Relaxed crystal structures

CdBe2Se3 (Fdd2), relaxed in r2SCAN+rVV10:
{"group": "Fdd2", "cell": {"a": 7.793, "b": 23.314, "c": 10.735}, "sites": [["Cd", "16b", 0.0059, 0.172, 0], ["Be", "8a", 0, 0, 0.0001], ["Be", "8a", 0, 0, 0.4985], ["Be", "16b", 0.0014, 0.1647, 0.4971], ["Se", "16b", 0.0032, 0.2636, 0.1388], ["Se", "16b", 0.0265, 0.4242, 0.6215], ["Se", "16b", 0.0283, 0.082, 0.61]]}

Ge2Se3S (C2), relaxed in r2SCAN+rVV10:
{"group": "I2", "cell": {"a": 5.705, "b": 5.789, "c": 9.493, "beta": 89.02}, "sites": [["Ge", "4c", 0.755, 0, 0.1234], ["S", "2a", 0, 0.772, 0], ["Se", "2b", 0.5, 0.2479, 0], ["Se", "4c", 0.0014, 0.2515, 0.2505]]}

Sn2Se3S (Pmmn), relaxed in r2SCAN+rVV10:
{"group": "Pmmn", "origin": 2, "cell": {"a": 3.915, "b": 3.865, "c": 22.534}, "sites": [["Sn", "2a", 0.25, 0.25, 0.1158], ["Sn", "2a", 0.25, 0.25, 0.6288], ["S", "2b", 0.25, 0.75, 0.0498], ["Se", "2b", 0.25, 0.75, 0.8118], ["Se", "2b", 0.25, 0.75, 0.2985], ["Se", "2b", 0.25, 0.75, 0.5553]]}

Ge2Se3S (P42/nmc), relaxed in r2SCAN+rVV10:
{"group": "P4_2/nmc", "origin": 1, "cell": {"a": 7.357, "c": 11.171}, "sites": [["Ge", "8g", 0, 0.2521, 0.1151], ["Se", "8f", 0.2688, 0.2688, 0], ["Se", "4c", 0, 0, 0.2512], ["S", "4d", 0, 0.5, 0.2341]]}

Sn2Se3S (C2), relaxed in r2SCAN+rVV10:
{"group": "I2", "cell": {"a": 5.782, "b": 5.827, "c": 10.619, "beta": 89.3}, "sites": [["Sn", "4c", 0.7531, 0, 0.1236], ["S", "2a", 0, 0.7481, 0], ["Se", "2b", 0.5, 0.2741, 0], ["Se", "4c", 0.0253, 0.2469, 0.2523]]}

Ge2Se3S (I41/acd), relaxed in r2SCAN+rVV10:
{"group": "I4_1/acd", "origin": 2, "cell": {"a": 11.556, "c": 19.291}, "sites": [["Ge", "32g", 0.0925, 0.1223, 0.3093], ["Se", "32g", 0.2408, 0.2145, 0.374], ["Se", "16d", 0, 0.25, 0.2305], ["S", "16e", 0.2043, 0, 0.25]]}

Si2Se3S (C2), relaxed in r2SCAN+rVV10:
{"group": "I2", "cell": {"a": 5.678, "b": 5.762, "c": 9.036, "beta": 88.96}, "sites": [["Si", "4c", 0.7561, 0, 0.1228], ["S", "2a", 0, 0.7865, 0], ["Se", "2b", 0.5, 0.2339, 0], ["Se", "4c", 0.9868, 0.2519, 0.2508]]}

Si2Se3S (I212121), relaxed in r2SCAN+rVV10:
{"group": "I2_12_12_1", "cell": {"a": 5.663, "b": 5.461, "c": 18.423}, "sites": [["Si", "4c", 0, 0.25, 0.0589], ["Si", "4c", 0, 0.25, 0.3128], ["S", "4b", 0.25, 0.0303, 0], ["Se", "8d", 0.2468, 0.5149, 0.1185], ["Se", "4a", 0.2558, 0, 0.25]]}

Si2Se3S (I212121), relaxed in r2SCAN+rVV10:
{"group": "I2_12_12_1", "cell": {"a": 5.645, "b": 5.584, "c": 36.602}, "sites": [["Si", "4c", 0, 0.25, 0.0322], ["Si", "4c", 0, 0.25, 0.4029], ["Si", "4c", 0, 0.25, 0.656], ["Si", "4c", 0, 0.25, 0.7809], ["Se", "4b", 0.25, 0.0067, 0], ["Se", "8d", 0.2394, 0.4969, 0.0652], ["S", "8d", 0.2512, 0.9668, 0.1263], ["Se", "8d", 0.2529, 0.485, 0.1851], ["Se", "4a", 0.244, 0, 0.25]]}

Ge2Se3S (I212121), relaxed in r2SCAN+rVV10:
{"group": "I2_12_12_1", "cell": {"a": 5.705, "b": 5.565, "c": 19.189}, "sites": [["Ge", "4c", 0, 0.25, 0.06], ["Ge", "4c", 0, 0.25, 0.3127], ["S", "4b", 0.25, 0.0176, 0], ["Se", "8d", 0.2583, 0.5146, 0.1191], ["Se", "4a", 0.265, 0, 0.25]]}

Ge2Se3S (P2), relaxed in r2SCAN:
{"group": "P2", "cell": {"a": 5.848, "b": 5.753, "c": 14.214, "beta": 90.34}, "sites": [["Ge", "2e", 0.7507, 0.25, 0.0798], ["Ge", "2e", 0.7532, 0.7504, 0.2478], ["Ge", "2e", 0.7581, 0.2487, 0.4168], ["S", "1a", 0, 0.0288, 0], ["S", "1c", 0.5, 0.4719, 0], ["S", "1b", 0, 0.4728, 0.5], ["Se", "1d", 0.5, 0.0066, 0.5], ["Se", "2e", 0.001, 0.512, 0.1585], ["Se", "2e", 0.5026, 0.9864, 0.1575], ["Se", "2e", 0.0059, 0.9872, 0.337], ["Se", "2e", 0.5072, 0.5106, 0.3378]]}

Ge2Se3S (I212121), relaxed in r2SCAN+rVV10:
{"group": "I2_12_12_1", "cell": {"a": 5.74, "b": 5.475, "c": 19.361}, "sites": [["Ge", "4c", 0, 0.25, 0.0649], ["Ge", "4c", 0, 0.25, 0.3077], ["Se", "4b", 0.25, 0.9911, 0], ["Se", "8d", 0.2603, 0.5119, 0.1258], ["S", "4a", 0.2417, 0, 0.25]]}

Si2Se3S (P21), relaxed in r2SCAN+rVV10:
{"group": "P2_1", "cell": {"a": 6.57, "b": 7.947, "c": 6.172, "beta": 105.53}, "sites": [["Si", "2a", 0.1197, 0.134, 0.8702], ["Si", "2a", 0.8713, 0.8673, 0.6288], ["S", "2a", 0.2063, 0.8949, 0.7602], ["Se", "2a", 0.7614, 0.1188, 0.7363], ["Se", "2a", 0.2599, 0.1303, 0.2516], ["Se", "2a", 0.7372, 0.866, 0.2469]]}

Si2Se3S (Cm), relaxed in r2SCAN+rVV10:
{"group": "Cm", "cell": {"a": 11.297, "b": 5.76, "c": 5.86, "beta": 121.07}, "sites": [["Si", "4b", 0, 0.2468, 0], ["Se", "2a", 0.125, 0, 0.3471], ["Se", "2a", 0.3728, 0, 0.0864], ["Se", "2a", 0.6224, 0, 0.9011], ["S", "2a", 0.8865, 0, 0.6881]]}
